Relaxed structures: Al0.1875Ga0.8125As0.5P0.5/GaAs0.8125P0.1875 on GaAs(001)

Each layer is strained to the substrate's lattice, and an alloy is one quasirandom cell.

A superlattice of the two layers (Al4As32Ga44P16), relaxed in r2SCAN:
96
Lattice="7.9917 0 0 0 7.9917 0 0 0 33.0673" pbc="T T T"
Al 7.988 0.008 0.664
Ga 4.039 4.037 0.692
Ga 7.949 3.987 0.694
Ga 3.997 7.946 0.666
As 1.992 0 2.071
As 5.997 0 2.07
As 1.996 3.997 2.064
P 5.996 3.998 2.05
Ga 5.987 2.055 3.435
Ga 6.035 5.938 3.418
Ga 2.005 2.004 3.485
Ga 1.952 5.99 3.469
P 4.011 2.015 4.787
P 7.975 2.014 4.773
As 4.01 5.979 4.804
P 7.972 5.977 4.794
Al 7.942 0.005 6.074
Ga 4.049 0.054 6.13
Ga 7.987 3.99 6.121
Ga 3.999 3.944 6.171
As 1.982 0.016 7.461
P 6.012 0.016 7.459
P 1.983 3.977 7.459
P 6.007 3.98 7.46
Al 1.95 2.049 8.842
Ga 6.042 2.002 8.797
Ga 1.997 5.938 8.794
Ga 5.997 5.99 8.751
As 4.011 2.015 10.182
P 7.977 2.015 10.177
As 4.013 5.977 10.186
As 7.977 5.979 10.187
Al 7.987 0.056 11.514
Ga 4.001 0.004 11.573
Ga 7.938 3.943 11.568
Ga 4.056 3.991 11.62
As 1.977 0.021 12.945
As 1.983 3.978 12.946
As 6.016 0.015 12.951
P 6.015 3.978 12.968
Ga 1.939 5.992 14.322
Ga 6.053 5.951 14.295
Ga 1.992 2.002 14.386
Ga 6.001 2.038 14.354
P 4.004 2.007 15.676
P 7.985 2.006 15.697
As 4.002 5.986 15.651
P 7.985 5.986 15.676
Ga 4.007 0.039 17.01
Ga 0 4.004 17.013
Ga 3.996 3.958 17.026
Ga 7.983 7.984 16.999
As 1.997 3.999 18.428
As 5.995 4 18.429
As 1.998 7.989 18.408
As 5.995 7.989 18.426
Ga 1.988 1.995 19.815
Ga 6.004 1.998 19.821
Ga 2.041 5.997 19.843
Ga 5.952 5.994 19.849
As 0.002 1.997 21.241
As 3.995 1.997 21.205
As 0.002 5.996 21.225
P 3.995 5.996 21.205
Ga 0.001 4.002 22.641
Ga 3.995 4.042 22.567
Ga 3.996 7.946 22.569
Ga 0 7.987 22.643
As 2.024 4.004 24.015
As 5.968 4.004 24.015
As 2.024 7.984 24.016
As 5.967 7.984 24.016
Ga 2.054 1.998 25.421
Ga 5.937 1.997 25.423
Ga 2.048 5.994 25.431
Ga 5.943 5.995 25.432
As 0.001 1.997 26.788
P 3.994 1.996 26.79
As 0.001 5.995 26.786
P 3.994 5.996 26.788
Ga 3.995 3.997 28.103
Ga 3.992 7.99 28.112
Ga 7.991 4.003 28.193
Ga 0.003 7.984 28.198
As 2.026 4.007 29.556
As 5.964 4.007 29.555
As 2.024 7.981 29.576
As 5.966 7.981 29.559
Ga 5.971 1.999 30.94
Ga 2.017 2.01 30.953
Ga 2.058 5.982 31.005
Ga 5.933 5.992 30.992
As 7.983 2.005 32.33
As 4.001 2.003 32.379
P 4.003 5.985 32.38
As 7.984 5.986 32.351
